Relaxed surfaces of CuSbS2 (Pnma)

Miller indices refer to the conventional cell with roughly a = 6.1 Å, b = 3.8 Å, c = 14.6 Å. A slab's termination, or an adsorbate's site, needn't be the most stable one. Unless it was free, the lattice is the bulk crystal's, which may come from another functional.

A (001) slab (4 Cu, 8 S and 4 Sb atoms), relaxed in r2SCAN:
16
Lattice="3.7913 0 0 0 6.0826 0 0 0 26.7489" pbc="T T F"
S 2.843 2.281 7.029
Cu 2.843 4.402 7.668
S 0.948 5.405 8.125
Sb 0.948 1.708 8.639
Sb 2.843 4.467 10.736
S 2.843 0.775 11.158
Cu 0.948 1.512 12.246
S 0.948 3.79 12.353
S 0.948 0.749 14.396
Cu 0.948 4.553 14.503
S 2.843 3.816 15.591
Sb 2.843 1.425 16.013
Sb 0.948 4.749 18.11
S 0.948 2.364 18.624
Cu 2.843 1.361 19.081
S 2.843 5.322 19.72

A (001) slab (4 Cu, 8 S and 4 Sb atoms), relaxed in r2SCAN:
16
Lattice="3.7913 0 0 0 6.0826 0 0 0 26.914" pbc="T T F"
Sb 2.843 4.494 7.228
S 2.843 0.735 7.656
Cu 0.948 1.443 8.704
S 0.948 3.716 8.768
S 0.948 0.726 10.874
Cu 0.948 4.524 10.897
S 2.843 3.771 11.985
Sb 2.843 1.387 12.497
Sb 0.948 4.696 14.417
S 0.948 2.312 14.929
Cu 2.843 1.559 16.017
S 2.843 5.356 16.04
S 2.843 2.367 18.146
Cu 2.843 4.639 18.21
S 0.948 5.348 19.258
Sb 0.948 1.589 19.686

A (013) slab (16 Cu, 32 S and 16 Sb atoms), relaxed in r2SCAN:
64
Lattice="6.0826 0 0 0 18.4778 0 0 0 24.6107" pbc="T T F"
S 3.889 6.375 7.105
S 5.235 15.614 7.105
Sb 4.409 4.095 7.558
Sb 4.715 13.334 7.558
S 5.244 0.756 7.85
Cu 1.811 6.118 7.801
S 3.88 9.995 7.85
Cu 1.23 15.357 7.801
S 0.76 4.176 7.859
S 2.282 13.415 7.859
Sb 1.458 1.149 8.393
Sb 1.584 10.388 8.393
S 0.779 7.906 8.649
Cu 4.583 7.917 8.61
S 2.262 17.145 8.649
Cu 4.541 17.156 8.61
Cu 1.51 3.827 9.993
Cu 1.531 13.066 9.993
S 3.797 3.842 10.106
S 5.327 13.081 10.106
Sb 4.398 1.377 10.404
Sb 4.726 10.616 10.404
S 3.792 7.495 10.746
S 5.332 16.734 10.746
S 0.778 1.74 10.858
S 2.263 10.979 10.858
Sb 1.379 7.777 11.15
Sb 1.662 17.016 11.15
Cu 4.61 5.477 11.489
Cu 4.514 14.716 11.489
S 0.8 5.353 11.554
S 2.241 14.592 11.554
Cu 1.568 1.428 13.121
S 3.842 1.552 13.057
Cu 1.473 10.667 13.121
S 5.282 10.791 13.057
Sb 4.704 8.367 13.461
Sb 4.42 17.606 13.461
S 3.819 5.165 13.753
S 5.305 14.404 13.753
S 2.29 8.649 13.864
S 0.751 17.888 13.864
Sb 1.357 5.528 14.207
Sb 1.684 14.767 14.207
S 0.756 3.063 14.505
S 2.285 12.302 14.505
Cu 4.552 3.078 14.618
Cu 4.572 12.317 14.618
Cu 1.5 8.227 16.001
S 5.303 8.238 15.961
Cu 1.541 17.466 16.001
S 3.82 17.477 15.961
Sb 4.499 5.756 16.218
Sb 4.625 14.995 16.218
Cu 4.853 0.787 16.81
S 3.801 2.729 16.752
S 2.203 6.149 16.761
Cu 4.271 10.026 16.81
S 5.323 11.968 16.752
S 0.839 15.388 16.761
Sb 1.368 2.81 17.052
Sb 1.674 12.049 17.052
S 0.848 0.53 17.506
S 2.194 9.769 17.506

A (015) slab (20 Cu, 40 S and 20 Sb atoms), relaxed in r2SCAN:
80
Lattice="6.0826 0 0 0 23.9043 0 0 0 25.4538" pbc="T T F"
S 5.218 0.996 7.229
S 3.906 12.948 7.229
Sb 4.514 10.631 7.261
Sb 4.61 22.583 7.261
S 0.83 10.706 7.495
S 2.211 22.658 7.495
Cu 1.22 0.678 7.878
Cu 1.821 12.63 7.878
S 5.243 4.405 8.834
S 3.881 16.357 8.834
Cu 4.522 2.185 9.01
Cu 4.602 14.138 9.01
S 2.243 2.217 9.098
S 0.799 14.169 9.098
Sb 4.48 7.521 9.408
Sb 4.644 19.474 9.408
Sb 1.444 4.692 9.475
Cu 1.541 9.838 9.457
Sb 1.597 16.644 9.475
Cu 1.5 21.79 9.457
S 3.801 9.939 9.701
S 5.323 21.891 9.701
S 0.755 7.717 9.884
S 2.286 19.669 9.884
S 5.306 1.392 11.069
S 3.818 13.344 11.069
S 0.836 11.025 11.332
S 2.206 22.977 11.332
Cu 4.644 11.198 11.382
Cu 4.48 23.15 11.382
Sb 1.659 1.528 11.492
Sb 4.411 4.288 11.539
Sb 1.382 13.48 11.492
Sb 4.713 16.24 11.539
S 3.774 6.843 11.759
S 5.35 18.795 11.759
Cu 1.493 6.929 11.911
Cu 1.548 18.881 11.911
S 0.785 4.676 12.025
S 2.256 16.628 12.025
S 3.826 10.283 13.429
S 5.298 22.235 13.429
Cu 4.534 8.03 13.543
Cu 4.59 19.982 13.543
S 0.733 8.116 13.695
S 2.309 20.068 13.695
Sb 1.37 10.671 13.915
Sb 1.671 22.623 13.915
Sb 4.423 1.479 13.962
Sb 4.7 13.431 13.962
Cu 1.603 3.761 14.072
S 3.877 3.934 14.121
Cu 1.439 15.713 14.072
S 5.247 15.886 14.121
S 0.777 1.615 14.385
S 2.265 13.567 14.385
S 3.797 7.242 15.569
S 5.327 19.194 15.569
S 0.76 5.02 15.753
S 2.282 16.972 15.753
Cu 4.582 5.121 15.996
Sb 1.439 7.437 16.046
Sb 4.486 10.267 15.979
Cu 4.541 17.073 15.996
Sb 1.603 19.389 16.046
Sb 4.638 22.219 15.979
Cu 1.56 0.821 16.444
S 3.84 0.79 16.356
S 5.284 12.742 16.356
Cu 1.481 12.773 16.444
S 2.202 10.554 16.62
S 0.84 22.506 16.62
Cu 4.863 2.328 17.576
Cu 4.261 14.281 17.576
S 3.872 4.253 17.959
S 5.252 16.205 17.959
S 0.865 2.011 18.225
Sb 1.473 4.328 18.193
S 2.177 13.963 18.225
Sb 1.569 16.28 18.193

A (012) slab (16 Cu, 32 S and 16 Sb atoms), relaxed in r2SCAN:
64
Lattice="6.0826 0 0 0 16.4182 0 0 0 27.3924" pbc="T T F"
S 5.256 0.259 7.317
S 5.227 12.948 7.271
Sb 1.452 0.667 7.831
Cu 1.236 12.862 7.975
Sb 4.695 10.758 8.057
S 2.26 10.926 8.344
Cu 4.57 14.771 8.432
S 2.29 14.75 8.485
S 3.9 3.756 8.816
S 3.881 7.499 8.971
Sb 1.601 8.063 9.411
Sb 4.357 1.542 9.64
Cu 1.842 3.742 9.625
Cu 4.568 5.548 10.048
S 0.799 1.823 10.079
S 0.773 5.624 10.119
Cu 1.521 10.979 10.522
S 5.314 10.964 10.585
S 5.346 14.774 10.631
Sb 1.671 15.086 10.988
Sb 4.722 8.604 11.378
S 2.257 9.075 11.73
S 2.303 12.76 11.722
Cu 4.586 12.857 11.657
Cu 1.585 1.807 12.308
S 3.859 1.952 12.33
S 3.796 5.625 12.25
Sb 1.381 5.972 12.602
Sb 4.458 16.058 13.128
S 0.816 3.659 13.429
Cu 4.621 3.803 13.406
S 0.762 0.031 13.529
S 5.321 12.886 13.864
Cu 1.461 9.113 13.986
S 5.267 9.257 13.963
Sb 1.624 13.276 14.265
Sb 4.701 6.944 14.79
S 2.287 7.291 15.142
S 2.224 10.964 15.062
Cu 4.498 11.109 15.084
Cu 1.496 0.06 15.735
S 3.779 0.156 15.67
S 3.826 3.842 15.663
Sb 1.361 4.312 16.015
Sb 4.411 14.248 16.405
S 0.769 1.952 16.807
S 0.737 14.561 16.761
Cu 4.562 1.937 16.87
S 5.31 7.292 17.273
Cu 1.515 7.368 17.344
S 5.283 11.093 17.314
Cu 4.241 9.174 17.768
Sb 1.726 11.374 17.753
Sb 4.482 4.853 17.981
S 2.201 5.417 18.422
S 2.183 9.16 18.576
S 3.793 14.584 18.908
S 3.823 1.99 19.048
Cu 1.513 14.563 18.96
Sb 1.388 2.158 19.335
Cu 4.847 0.054 19.417
Sb 4.631 12.249 19.561
S 0.827 12.657 20.075
S 0.856 16.387 20.121
